Relaxed structures: amorphous SiO2/HfO2 with an oxide layer of 75% Ti and 25% Zr

Each slab has the added oxide between SiO2 below and HfO2 above. Learned potentials melted, quenched and relaxed it. DFT then relaxed only its middle, for up to 12 steps.

A slab (Hf24O112Si24Ti6Zr2), relaxed in r2SCAN:
168
Lattice="10.5 0 0 0 10.5 0 0 0 29" pbc="T T F"
O 3.003 5.303 5.346
O 2.218 7.992 5.38
O 0.328 6.162 5.58
O 0.389 10.054 5.617
O 3.007 0.001 5.909
O 3.948 2.685 5.9
Si 1.937 6.441 5.885
O 8.006 0.011 6.038
O 5.602 4.932 6.127
O 9.13 8.247 6.106
Si 1.809 9.397 6.142
Si 4.059 4.326 6.192
O 8.254 5.712 6.344
Si 9.46 9.825 6.4
Si 9.542 6.713 6.457
Si 3.913 1.186 6.619
O 5.473 0.71 6.775
Si 6.841 5.403 7.124
Si 6.946 0.243 7.281
O 2.064 6.485 7.51
O 3.537 4.511 7.673
O 1.465 8.93 7.705
O 6.519 6.773 7.947
O 9.767 10.467 7.891
O 10.076 6.903 7.984
O 3.166 1.264 8.064
O 7.665 1.368 8.232
O 7.048 4.171 8.179
O 6.835 9.361 8.151
Si 1.074 7.456 8.345
Si 9.141 1.09 8.907
Si 6.793 7.977 9.006
O 10.055 2.446 9.142
Si 3.452 4.524 9.265
O 1.963 3.853 9.483
O 8.343 8.157 9.646
Si 2.85 0.935 9.69
Si 6.587 3.856 9.72
O 4.984 4.098 9.651
O 1.383 7.51 9.9
O 2.495 9.88 10.005
Si 0.734 2.999 10.105
O 8.83 0.336 10.291
O 3.312 5.766 10.296
O 1.557 1.635 10.441
O 6.638 2.393 10.412
O 5.957 7.873 10.4
O 4.134 1.474 10.506
O 7.702 4.695 10.633
Si 8.925 9.266 10.679
O 6.082 10.335 10.707
Si 1.533 8.839 10.826
Si 5.635 1.334 11.115
O 10.456 9.161 11.094
O 10.31 3.85 11.155
Si 6.287 8.994 11.569
Si 8.888 4.421 11.741
Si 3.518 5.542 11.882
O 7.937 9.054 12.019
O 4.483 4.251 12.219
O 2.097 8.62 12.287
O 4.225 6.85 12.44
O 5.741 1.419 12.72
O 2.134 5.204 12.674
O 9.252 5.73 12.654
O 8.216 3.421 12.826
O 5.474 8.974 12.936
O 0.952 3.106 13.68
O 8.748 1.106 13.782
Zr 5.051 3.821 14.005
Ti 4.373 7.673 14.05
O 0.328 10.496 14.024
Si 1.756 4.487 14.082
Si 8.14 2.541 14.169
O 10.347 7.956 14.207
Hf 1.692 9.032 14.184
Ti 5.235 0.216 14.259
Hf 8.743 9.537 14.276
O 3.616 9.653 14.319
Ti 9.448 6.34 14.357
O 4.295 1.948 14.508
O 5.407 5.779 14.504
O 7.948 7.544 14.527
Ti 0.237 1.754 14.644
O 2.709 7.24 14.68
O 6.86 10.184 14.703
O 6.798 3.012 14.947
O 3.109 4.083 14.949
O 0.763 5.46 14.968
O 9.271 2.837 15.391
O 8.448 5.345 15.707
O 5.282 8.046 15.718
O 1.566 1.623 15.814
Hf 6.744 6.546 15.852
O 8.995 9.724 16.224
O 4.887 0.433 16.332
Zr 3.471 2.096 16.274
Ti 1.578 6.842 16.347
O 1.414 8.816 16.32
Hf 8.051 3.594 17
O 6.185 4.899 17.063
O 0.111 6.656 17.372
Hf 5.322 9.216 17.376
O 7.744 1.606 17.456
O 2.888 6.437 17.451
O 6.972 7.594 17.535
Ti 8.763 10.36 17.849
O 10.442 0.721 17.941
O 2.937 1.017 17.872
O 4.195 3.328 17.937
O 3.473 9.004 17.989
Hf 1.659 9.96 18.006
O 9.407 3.58 18.36
Si 5.364 4.427 18.41
O 6.89 10.01 18.548
O 6.596 3.488 18.955
O 9.141 8.817 18.97
Hf 6.815 1.534 19.337
O 1.583 3.3 19.32
Hf 10.434 7.082 19.305
Hf 3.283 7.306 19.256
O 1.455 8.509 19.328
Hf 10.453 2.215 19.385
O 5.237 8.109 19.358
Hf 3.145 2.16 19.484
O 4.807 5.489 19.492
Hf 7.271 7.953 19.456
O 8.553 6.359 19.823
O 1.616 0.771 19.908
O 4.976 1.029 19.873
O 8.669 0.979 19.891
O 1.617 6.089 19.904
O 3.343 2.013 21.51
O 6.84 2.013 21.506
O 10.341 2.015 21.507
O 3.343 7.26 21.493
O 6.847 7.264 21.492
O 10.35 7.261 21.491
O 3.346 4.731 21.693
O 6.845 4.734 21.685
O 10.345 4.733 21.691
O 3.345 9.985 21.697
O 6.843 9.987 21.701
O 10.346 9.987 21.695
Hf 1.595 0.601 21.989
Hf 5.094 0.602 21.993
Hf 8.595 0.602 21.99
Hf 1.596 5.848 21.973
Hf 5.095 5.85 21.972
Hf 8.595 5.851 21.971
Hf 3.345 3.266 23.091
Hf 6.844 3.269 23.086
Hf 10.343 3.267 23.089
Hf 3.344 8.509 23.081
Hf 6.845 8.511 23.082
Hf 10.347 8.51 23.078
O 1.595 7.212 23.449
O 5.098 7.217 23.444
O 8.598 7.218 23.444
O 1.59 1.968 23.463
O 5.096 1.971 23.466
O 8.592 1.973 23.462
O 1.595 4.41 23.507
O 5.096 4.415 23.507
O 8.592 4.417 23.505
O 1.595 9.654 23.51
O 5.091 9.658 23.516
O 8.598 9.659 23.511

A slab (Hf24O112Si24Ti6Zr2), relaxed in r2SCAN:
168
Lattice="10.5 0 0 0 10.5 0 0 0 29" pbc="T T F"
O 5.545 3.432 5.333
O 0.218 3.483 5.328
O 7.656 1.917 5.402
O 2.867 2.865 5.366
O 0.972 0.906 5.465
O 0.403 8.743 5.522
O 8.999 10.304 5.521
O 10.279 6.094 5.639
O 8.203 4.44 5.737
Si 1.363 2.436 5.855
Si 7.058 3.302 5.95
Si 0.024 10.211 6.043
Si 9.795 4.607 6.089
O 2.228 7.192 6.051
Si 4.264 2.882 6.212
Si 7.805 0.562 6.266
Si 0.621 7.326 6.262
O 6.435 10.212 6.262
O 4.045 9.175 6.512
O 4.459 1.349 6.741
Si 5.028 10.358 7.045
Si 3.308 7.849 7.06
O 4.31 6.599 7.35
O 1.403 2.57 7.477
O 6.815 3.069 7.521
O 4.238 3.925 7.47
O 10.083 4.404 7.7
O 0.079 10.281 7.68
O 8.265 0.832 7.811
O 0.199 7.421 7.846
O 2.075 5.135 7.882
Si 3.682 5.298 8.103
Si 1.043 3.939 8.276
O 2.537 8.238 8.449
O 5.268 10.115 8.624
Si 9.358 0.05 8.733
O 8.319 6.413 8.691
Si 6.458 3.413 9.039
Si 9.524 7.511 8.987
O 5.983 5.019 9.114
O 8.874 9.022 9.068
Si 3.874 9.274 9.308
O 5.436 2.286 9.622
Si 7.485 5.45 9.717
O 3.538 5.726 9.717
O 7.862 3.818 9.809
O 3.344 0.215 9.91
O 1.118 3.644 9.853
O 9.781 0.863 10.026
O 4.499 8.146 10.287
Si 4.366 1.4 10.482
O 10.036 7.174 10.494
Si 3.673 6.837 10.909
O 3.301 2.541 11.041
Si 1.744 3.08 11.214
O 7.504 6.143 11.162
O 1.137 10.016 11.386
Si 10.455 0.616 11.474
O 2.41 7.673 11.583
O 5.159 0.69 11.702
O 0.657 2.051 11.841
Ti 9.003 6.804 11.991
O 4.312 5.952 12.108
O 1.971 4.108 12.422
Si 1.98 9.025 12.386
O 9.321 0.289 12.552
O 5.827 3.387 12.563
Hf 4.031 4.168 12.874
O 9.661 5.479 12.916
O 8.34 8.2 13.013
O 8.546 2.959 13.148
O 3.24 9.802 13.101
Ti 4.832 0.357 13.45
O 0.838 8.689 13.497
Si 7.004 2.867 13.567
Zr 10.328 3.671 13.807
Zr 8.118 9.923 13.823
O 6.701 1.258 13.91
O 3.866 1.844 13.971
O 5.999 9.351 14.149
O 0.953 2.188 14.565
O 6.822 3.958 14.838
O 4.079 4.669 14.765
O 0.999 5.03 14.803
Si 0.546 8.963 15.068
Hf 2.417 1.234 15.297
O 9.522 9.612 15.306
O 9.143 6.503 15.649
O 3.755 7.478 15.566
Ti 5.189 8.52 15.621
O 9.242 3.884 15.68
Ti 7.599 5.341 15.695
Si 0.261 6.048 15.724
O 6.188 6.737 15.717
O 0.903 7.524 15.723
O 1.541 10.042 15.689
O 4.211 10.315 15.838
Ti 4.328 5.796 16.085
O 2.8 1.936 17.172
O 5.529 4.808 17.306
O 3.02 5.054 17.281
O 0.286 5.559 17.336
O 0.093 1.617 17.439
O 8.099 1.568 17.368
O 8.083 5.254 17.514
O 8.053 8.69 17.492
O 5.362 8.938 17.461
O 5.307 1.683 17.62
Hf 9.268 3.252 17.593
Ti 4.339 0.065 17.707
O 0.061 8.731 17.762
Hf 9.313 10.397 17.82
Hf 4.107 3.407 17.917
Hf 9.271 7.078 17.914
O 2.715 10.328 18.659
Hf 1.424 1.759 18.922
Hf 1.639 5.342 18.93
Hf 6.816 1.655 19.021
Hf 6.645 5.243 19.043
O 2.605 7.076 18.952
Hf 6.661 8.626 19.041
O 7.86 3.41 19.121
Hf 1.537 8.68 19.087
O 0.138 3.477 19.247
O 2.652 3.466 19.286
O 7.933 10.428 19.306
O 7.92 6.938 19.351
O 5.37 10.431 19.447
O 0.182 0.075 19.482
O 5.361 3.494 19.516
O 0.119 6.885 19.508
O 5.457 6.921 19.466
O 1.289 1.713 21.125
O 6.538 1.712 21.123
O 1.291 5.214 21.127
O 6.541 5.214 21.126
O 1.29 8.712 21.125
O 6.54 8.712 21.126
O 4.011 1.711 21.32
O 9.262 1.71 21.319
O 4.011 5.209 21.321
O 9.262 5.21 21.321
O 4.012 8.708 21.321
O 9.261 8.71 21.321
Hf 5.125 3.459 21.609
Hf 10.377 3.459 21.609
Hf 5.126 6.96 21.61
Hf 10.376 6.961 21.609
Hf 5.125 10.46 21.608
Hf 10.375 10.46 21.608
Hf 2.539 1.708 22.709
Hf 7.789 1.708 22.709
Hf 2.54 5.208 22.711
Hf 7.79 5.208 22.71
Hf 2.54 8.707 22.71
Hf 7.79 8.708 22.709
O 1.243 3.462 23.083
O 3.686 3.458 23.134
O 6.494 3.462 23.081
O 8.936 3.458 23.133
O 1.243 6.964 23.085
O 3.684 6.956 23.134
O 6.493 6.962 23.084
O 8.934 6.958 23.133
O 1.244 10.462 23.082
O 3.685 10.458 23.131
O 6.493 10.463 23.082
O 8.935 10.458 23.132

A slab (Hf24O112Si24Ti6Zr2), relaxed in r2SCAN:
168
Lattice="10.5 0 0 0 10.5 0 0 0 29" pbc="T T F"
O 1.528 5.65 5.244
O 10.086 7.745 5.343
O 2.357 2.89 5.445
O 7.409 8.107 5.431
O 4.692 8.739 5.384
O 2.846 0.21 5.492
O 0.362 1.265 5.519
O 3.949 4.829 5.868
Si 0.961 7.053 5.925
O 2.122 8.178 5.863
O 8.904 10.155 5.912
Si 1.901 1.433 6.007
Si 2.369 4.428 5.998
O 8.444 2.309 6.144
Si 8.849 8.543 6.064
Si 3.306 9.261 6.091
O 6.804 4.389 6.157
Si 5.981 8.136 6.195
Si 9.491 1.085 6.364
Si 5.364 5.053 6.638
O 5.612 6.641 6.678
Si 8.04 3.655 6.968
O 9.398 4.539 7.219
O 0.579 6.617 7.442
O 1.598 4.3 7.454
O 6.166 9.104 7.502
O 1.927 1.31 7.64
O 8.875 8.168 7.638
O 3.611 9.394 7.69
O 9.86 1.13 7.951
Si 0.256 5.11 7.957
O 5.057 4.369 8.069
O 7.438 3.297 8.445
Si 4.966 9.235 8.581
Si 0.757 1.27 8.756
Si 9.667 9.014 9.059
O 0.517 10.031 9.116
Si 6.056 3.715 9.195
O 5.282 0.023 9.455
O 0.197 5.208 9.542
O 4.601 8.034 9.631
O 2.114 7.125 9.844
O 5.23 2.527 9.896
O 8.547 9.84 9.935
O 0.962 2.258 9.968
O 10.05 7.735 9.984
Si 0.641 6.599 10.279
O 6.546 4.659 10.409
Si 5.468 1.105 10.617
Si 3.278 7.972 10.586
O 2.768 9.475 10.962
O 6.975 1.023 11.18
Si 8.387 0.239 11.293
O 9.595 1.336 11.506
Si 0.552 2.034 11.544
O 4.344 0.89 11.775
O 0.678 6.154 11.817
Si 6.754 4.708 12.006
O 3.573 7.272 12.004
Si 2.974 0.094 12.109
O 1.689 1.075 12.176
O 0.598 3.471 12.269
O 8.299 5.184 12.303
O 5.655 5.779 12.52
O 8.349 9.848 12.64
Si 1.006 4.945 12.83
O 6.566 3.382 12.907
O 2.558 5.005 13.29
Ti 4.072 6.102 13.297
O 3.047 9.899 13.59
Si 8.821 5.63 13.755
O 10.413 5.282 14.033
O 8.36 7.16 14.018
O 1.472 7.672 14.225
Si 2.749 8.629 14.514
Zr 8.501 9.149 14.463
O 4.081 7.639 14.603
O 5.266 1.694 14.685
Ti 6.614 2.858 14.692
O 8.019 4.881 15.01
O 4.888 5.305 14.973
O 8.049 1.816 15.068
O 9.889 10.232 15.415
O 7.115 9.511 15.772
Zr 1.058 7.034 16.115
O 9.573 7.171 16.14
O 2.389 8.918 16.086
Ti 4.663 6.506 16.16
Ti 9.184 1.158 16.314
O 3.006 3.252 16.255
Ti 8.011 6.287 16.265
Hf 4.451 1.956 16.466
O 6.021 3.355 16.46
O 6.437 7.155 16.503
O 2.816 6.148 16.613
O 10.255 2.502 16.782
O 3.451 0.615 17.654
O 5.88 0.705 17.703
Hf 6.537 9.227 17.689
Hf 2.812 4.343 17.84
O 0.814 5.348 17.797
O 8.566 0.178 17.9
O 8.143 5.403 17.902
O 4.791 5.507 17.945
O 4.574 8.432 17.86
O 0.889 7.994 17.96
O 8.328 8.214 18.115
Hf 2.675 9.331 18.08
O 0.832 10.425 18.129
O 8.062 2.906 18.193
Hf 9.959 3.77 18.356
O 4.366 2.957 18.509
Hf 6.29 3.893 18.466
Ti 9.876 9.195 18.623
O 1.508 3.031 18.782
Hf 4.781 1.104 19.436
Hf 1.081 6.569 19.549
Hf 4.578 6.843 19.524
O 6.363 7.751 19.528
Hf 1.047 1.28 19.577
Hf 8.02 1.346 19.551
Hf 8.097 6.703 19.583
O 2.787 7.866 19.624
O 9.827 2.375 19.823
O 6.32 2.453 19.913
O 2.835 5.324 19.862
O 9.906 7.796 19.934
O 2.883 0.153 19.994
O 9.873 5.217 19.98
O 6.452 5.254 20.002
O 6.426 10.383 19.969
O 9.803 10.401 20.07
O 1.12 1.133 21.656
O 4.621 1.132 21.658
O 8.123 1.135 21.657
O 1.123 6.381 21.655
O 4.622 6.382 21.653
O 8.121 6.384 21.655
O 1.126 3.856 21.852
O 4.624 3.855 21.852
O 8.123 3.857 21.851
O 1.128 9.107 21.853
O 4.624 9.105 21.853
O 8.124 9.107 21.852
Hf 2.874 4.97 22.139
Hf 6.374 4.971 22.139
Hf 9.874 4.971 22.138
Hf 2.876 10.22 22.143
Hf 6.374 10.221 22.142
Hf 9.876 10.22 22.14
Hf 1.124 2.384 23.24
Hf 4.624 2.385 23.242
Hf 8.124 2.385 23.24
Hf 1.125 7.634 23.239
Hf 4.624 7.633 23.24
Hf 8.123 7.635 23.239
O 2.872 1.092 23.612
O 6.374 1.092 23.612
O 9.874 1.088 23.612
O 2.876 6.342 23.609
O 6.372 6.341 23.61
O 9.873 6.339 23.61
O 2.874 3.533 23.669
O 6.375 3.532 23.666
O 9.874 3.53 23.663
O 2.875 8.782 23.671
O 6.374 8.782 23.668
O 9.875 8.779 23.663

A slab (Hf24O112Si24Ti6Zr2), relaxed in r2SCAN:
168
Lattice="10.5 0 0 0 10.5 0 0 0 29" pbc="T T F"
O 2.196 9.582 5.176
O 3.457 1.497 5.315
O 4.907 9.695 5.334
O 2.229 6.995 5.461
O 3.56 4.339 5.558
O 10.252 8.343 5.691
Si 3.481 10.419 5.746
Si 1.383 8.343 5.894
O 7.583 8.795 5.946
Si 3.714 2.834 6.245
Si 2.72 5.62 6.224
Si 6.082 9.27 6.411
O 9.355 0.16 6.531
O 10.402 2.577 6.455
O 1.267 4.969 6.545
Si 9.071 9.065 6.602
O 5.261 2.635 6.765
O 6.335 0.138 7.226
Si 0.986 3.529 7.219
Si 9.438 1.567 7.312
O 2.467 2.821 7.342
O 5.471 8.047 7.274
O 3.37 10.364 7.386
O 7.912 2.169 7.464
O 3.667 6.087 7.471
O 1.453 8.596 7.5
Si 6.341 1.71 7.581
O 9.073 8.654 8.19
Si 4.519 7.212 8.283
Si 2.511 9.425 8.404
O 0.241 3.894 8.593
O 10.253 1.353 8.705
O 9.43 6.233 8.931
O 3.45 8.221 8.994
O 5.906 1.914 9.12
O 5.363 6.284 9.252
Si 9.008 7.682 9.462
O 1.771 10.294 9.515
Si 10.152 4.94 9.676
Si 0.744 0.997 9.921
O 7.491 7.603 10.009
O 1.605 2.328 10.253
O 8.943 4.209 10.476
Si 6.25 6.699 10.509
O 5.393 10.296 10.532
Si 5.449 1.436 10.568
O 0.711 5.389 10.84
O 9.896 8.056 10.794
O 4.064 2.107 11.019
O 6.626 5.31 11.221
O 0.029 0.549 11.312
O 5.361 7.682 11.41
Si 2.6 2.516 11.524
O 6.52 1.915 11.662
Si 8.094 4.82 11.704
Si 5.136 9.234 11.718
O 2.548 4.032 12.077
Si 1.472 5.224 12.296
O 8.741 6.184 12.293
Si 9.37 7.678 12.293
O 3.724 9.464 12.45
O 2.071 1.505 12.663
O 2.234 6.632 12.664
Si 0.787 0.516 12.768
O 7.979 3.693 12.826
O 8.408 8.836 12.81
O 6.039 9.59 13.049
Si 6.816 2.596 13.08
O 1.262 9.516 13.145
O 0.476 4.931 13.584
O 10.381 7.498 13.59
O 5.539 3.364 13.784
Ti 1.909 7.968 13.863
O 10.362 1.032 13.985
O 7.241 1.473 14.135
Ti 4.417 9.699 14.207
Ti 7.369 8.948 14.317
O 6.91 7.281 14.692
O 3.739 0.756 14.79
Ti 10.384 6.146 14.894
O 3.423 8.366 14.859
Si 5.786 3.797 15.333
O 7.403 4.232 15.454
O 1.321 6.892 15.496
O 5.918 9.746 15.472
O 8.511 9.868 15.581
O 5.228 5.228 15.823
Zr 10.205 0.597 15.88
Zr 6.982 0.902 15.996
Ti 7.035 5.93 15.964
O 1.377 9.923 16.072
Ti 2.677 0.629 16.233
O 8.948 6.501 16.173
O 5.511 2.493 16.311
O 1.514 1.992 16.367
O 8.73 1.902 16.491
O 6.832 6.238 17.846
O 3.453 0.961 17.934
O 6.851 0.954 18.086
O 10.423 0.958 18.141
O 0.091 6.273 18.184
O 3.445 6.318 18.171
O 6.95 8.679 18.216
O 10.414 8.747 18.155
O 3.49 8.798 18.187
O 3.413 3.463 18.297
O 6.963 3.474 18.342
O 10.418 3.502 18.293
Hf 8.808 7.442 18.256
Hf 1.621 2.319 18.487
Hf 5.176 2.339 18.486
Hf 8.716 2.272 18.521
Hf 1.732 7.459 18.497
Hf 5.148 7.524 18.52
Hf 3.444 4.932 19.708
Hf 6.957 4.909 19.723
Hf 10.465 4.939 19.725
O 8.642 6.084 19.739
Hf 6.951 10.091 19.68
Hf 10.414 10.096 19.678
Hf 3.437 10.168 19.683
O 1.727 0.816 19.872
O 5.144 0.815 19.872
O 8.649 0.788 19.913
O 5.257 6.09 19.925
O 1.737 6.097 20.016
O 1.687 8.775 20.109
O 5.186 8.775 20.146
O 8.714 8.759 20.102
O 1.675 3.583 20.169
O 5.186 3.567 20.165
O 8.707 3.593 20.204
O 3.443 4.69 21.837
O 6.945 4.692 21.836
O 10.444 4.691 21.835
O 3.44 9.938 21.817
O 6.942 9.939 21.819
O 10.444 9.939 21.817
O 3.448 2.166 22.026
O 6.947 2.168 22.027
O 10.445 2.168 22.026
O 3.445 7.414 22.02
O 6.944 7.413 22.019
O 10.444 7.413 22.018
Hf 1.697 3.282 22.322
Hf 5.196 3.282 22.323
Hf 8.695 3.284 22.322
Hf 1.695 8.531 22.302
Hf 5.195 8.53 22.302
Hf 8.695 8.529 22.302
Hf 3.446 0.692 23.405
Hf 6.947 0.693 23.406
Hf 10.446 0.693 23.405
Hf 6.944 5.95 23.416
Hf 10.444 5.949 23.415
Hf 3.444 5.95 23.416
O 1.696 1.843 23.841
O 5.198 1.843 23.844
O 8.696 1.842 23.844
O 1.693 4.658 23.791
O 5.194 4.658 23.79
O 8.693 4.658 23.791
O 1.694 7.099 23.835
O 5.194 7.1 23.837
O 8.694 7.099 23.837
O 1.696 9.905 23.77
O 5.193 9.904 23.769
O 8.698 9.903 23.77

A slab (Hf24O112Si24Ti6Zr2), relaxed in r2SCAN:
168
Lattice="10.5 0 0 0 10.5 0 0 0 29" pbc="T T F"
O 2.8 1.732 5.188
O 3.78 4.45 5.281
O 2.109 9.531 5.42
O 5.702 6.305 5.536
O 2.849 6.98 5.613
Si 4.111 5.93 5.932
Si 3.501 2.99 5.97
O 8.087 7.658 6.006
Si 2.239 0.499 6.118
O 0.204 7.961 6.318
Si 1.842 8.138 6.262
O 8.111 5.045 6.409
Si 7.133 6.383 6.408
O 0.777 1.049 6.545
O 4.866 2.257 6.46
O 9.102 10.183 6.524
O 8.94 2.442 6.833
Si 9.228 8.556 6.776
Si 9.775 1.052 7.133
O 2.535 3.349 7.235
O 3.264 0.193 7.4
Si 8.142 3.76 7.434
O 4.159 5.885 7.556
O 6.579 3.515 7.712
O 2.259 8.384 7.831
Si 5.511 2.351 7.935
O 6.653 6.576 7.95
O 4.837 8.443 7.964
Si 3.508 9.333 8.294
Si 5.133 6.892 8.399
O 8.918 8.432 8.366
O 6.283 1.079 8.58
O 9.939 0.973 8.752
Si 2.794 3.078 8.804
O 8.663 4.085 8.945
O 4.367 2.756 9.003
O 1.778 1.982 9.334
O 2.305 4.443 9.513
O 4.879 6.593 9.934
Si 8.636 8.702 9.921
O 3.774 9.643 9.856
Si 0.517 1.227 9.983
Si 6.902 0.893 10.081
O 7.91 10.136 10.113
Si 7.876 3.832 10.367
O 7.64 2.245 10.533
O 6.363 4.47 10.502
O 10.118 8.546 10.516
O 1.272 10.441 10.617
O 1.742 6.703 10.68
O 7.655 7.669 10.743
Si 2.21 5.159 10.94
O 5.622 0.663 11.036
Si 5.182 5.444 11.036
Si 4.582 9.954 11.247
O 10.345 1.968 11.27
Si 0.612 7.639 11.401
O 8.838 4.42 11.517
O 3.727 4.936 11.532
O 1.053 4.517 11.908
O 5.47 8.734 11.854
Si 6.695 7.683 12.047
O 10.077 6.657 12.135
Si 1.812 10.135 12.127
O 5.838 6.28 12.255
O 3.409 10.34 12.276
Si 10.076 5.054 12.35
O 1.416 8.591 12.421
O 8.862 0.566 12.933
Si 10.214 1.485 12.862
O 1.048 0.6 13.144
O 7.346 7.666 13.529
O 3.766 2.635 13.89
O 9.646 5.042 13.909
O 6.138 0.263 14.024
O 10.106 2.557 14.044
Ti 7.804 0.712 14.424
O 3.968 5.506 14.487
Zr 5.133 7.012 14.545
Ti 8.282 6.127 14.627
Ti 5.152 1.781 14.732
O 6.667 5.347 14.729
O 7.087 2.411 14.827
O 3.686 8.453 14.842
O 1.573 4.814 15.002
Ti 3.192 3.947 15.072
Hf 0.058 3.766 15.693
O 8.837 7.33 15.839
O 8.665 10.349 15.816
O 4.985 3.465 15.946
O 1.309 10.117 15.895
O 1.895 2.634 16.015
O 4.573 0.923 16.145
Ti 6.775 3.862 16.103
O 8.602 4.726 16.105
Ti 2.698 8.808 16.25
O 5.615 7.172 16.361
O 1.238 7.66 16.373
Hf 10.083 8.912 16.391
O 10.142 2.222 17.169
Hf 1.455 1.205 17.265
O 7.285 2.616 17.437
O 0.102 5.215 17.431
O 6.662 5.009 17.711
O 3.373 7.628 17.727
O 3.471 5.071 17.76
O 3.12 10.128 17.76
Hf 8.656 6.033 17.863
O 10.309 10.322 17.934
O 6.669 0.074 18.039
Hf 4.763 1.031 18.146
Hf 8.54 1.142 18.108
Zr 1.714 6.194 18.083
Hf 5.187 6.472 18.179
O 9.77 7.792 18.15
O 2.856 2.11 18.5
O 7.18 7.438 18.493
O 5.229 2.627 19.242
Hf 7.013 3.661 19.402
Hf 3.456 3.842 19.413
Hf 6.68 9.097 19.44
O 1.534 7.722 19.502
Hf 3.216 8.919 19.451
O 4.983 7.866 19.636
Hf 10.476 9.08 19.558
O 8.342 2.204 19.693
O 8.441 5.168 19.66
O 1.838 5.041 19.792
O 8.557 9.975 19.818
O 4.876 10.341 19.843
O 5.114 5.089 19.873
O 1.581 10.266 19.925
O 3.313 3.863 21.547
O 6.813 3.861 21.549
O 3.313 9.111 21.548
O 6.812 9.112 21.548
O 10.312 9.113 21.547
O 10.312 3.863 21.55
O 3.313 1.139 21.743
O 6.813 1.139 21.745
O 10.313 1.14 21.744
O 3.313 6.389 21.745
O 6.814 6.388 21.745
O 10.314 6.391 21.741
Hf 1.562 0.027 22.029
Hf 5.063 0.026 22.032
Hf 8.562 0.028 22.032
Hf 1.562 5.277 22.032
Hf 5.063 5.277 22.032
Hf 8.563 5.276 22.032
Hf 3.313 2.612 23.131
Hf 6.813 2.614 23.133
Hf 10.313 2.612 23.133
Hf 3.313 7.863 23.132
Hf 6.814 7.861 23.132
Hf 10.313 7.862 23.13
O 1.566 3.907 23.505
O 5.059 3.907 23.505
O 8.56 3.908 23.507
O 1.561 9.157 23.503
O 5.062 9.157 23.505
O 8.562 9.157 23.505
O 1.562 1.466 23.555
O 5.063 1.466 23.556
O 8.563 1.468 23.557
O 1.562 6.716 23.557
O 5.064 6.716 23.557
O 8.566 6.716 23.557
